MgLa2N (P63/mmc)

This crystal was modelled from MgSc2N (P63/mmc; itself a constructed crystal) by replacing Sc by La.

VASP relaxed the cell in r2SCAN, with PBE PAW potentials (N, Mg, La), a 520 eV cutoff, Gaussian smearing of 0.1 eV. A copy was also relaxed with PBEsol (VASP).

Computing times, on virtual CPUs of a shared Intel Xeon server
Method | k-points | One run
r2SCAN (VASP) | 15×15×3 | 6.2 min on 2 CPUs
PBEsol (VASP) | 15×15×3 | 4.4 min on 2 CPUs
MVS (VASP) | 15×15×3 | 5.5 min on 4 CPUs
One run is the wall time to compute the 8-atom cell from scratch, at fixed geometry with those k-points, plus any analysis of its bands, orbitals and charges, which differs between methods.

In a related crystal, the density of states at E_F still moved on a denser k-mesh. The density of states is a broadened average over interpolated bands, and can be 20% or more from the value at the Fermi level itself.

The crystal is hexagonal (P63/mmc). Its primitive cell in POSCAR format:
MgLa2N
1.0
-1.8259 3.1625 0
-1.8259 -3.1625 0
0 0 18.325
N Mg La
2 2 4
Direct
0 0 0
0 0 0.5
0.3333 0.6667 0.25
0.6667 0.3333 0.75
0.3333 0.6667 0.5777
0.6667 0.3333 0.4223
0.6667 0.3333 0.0777
0.3333 0.6667 0.9223

Property | Method and value
Formation energy (eV/atom) | r2SCAN gives −0.750, PBEsol gives −0.715
Volume per atom (Å³) | r2SCAN gives 26.45, PBEsol gives 25.33
Density of states at E_F (states/eV per atom) | r2SCAN gives 0.86, PBEsol gives 0.85

It has no band gap in r2SCAN, and the states at the Fermi level are mainly La d. r2SCAN in the program GPAW has no result, as it didn't converge within the allowed steps. The machine-learned potential SevenNet-0 has no result, as it relaxes the crystal to another structure.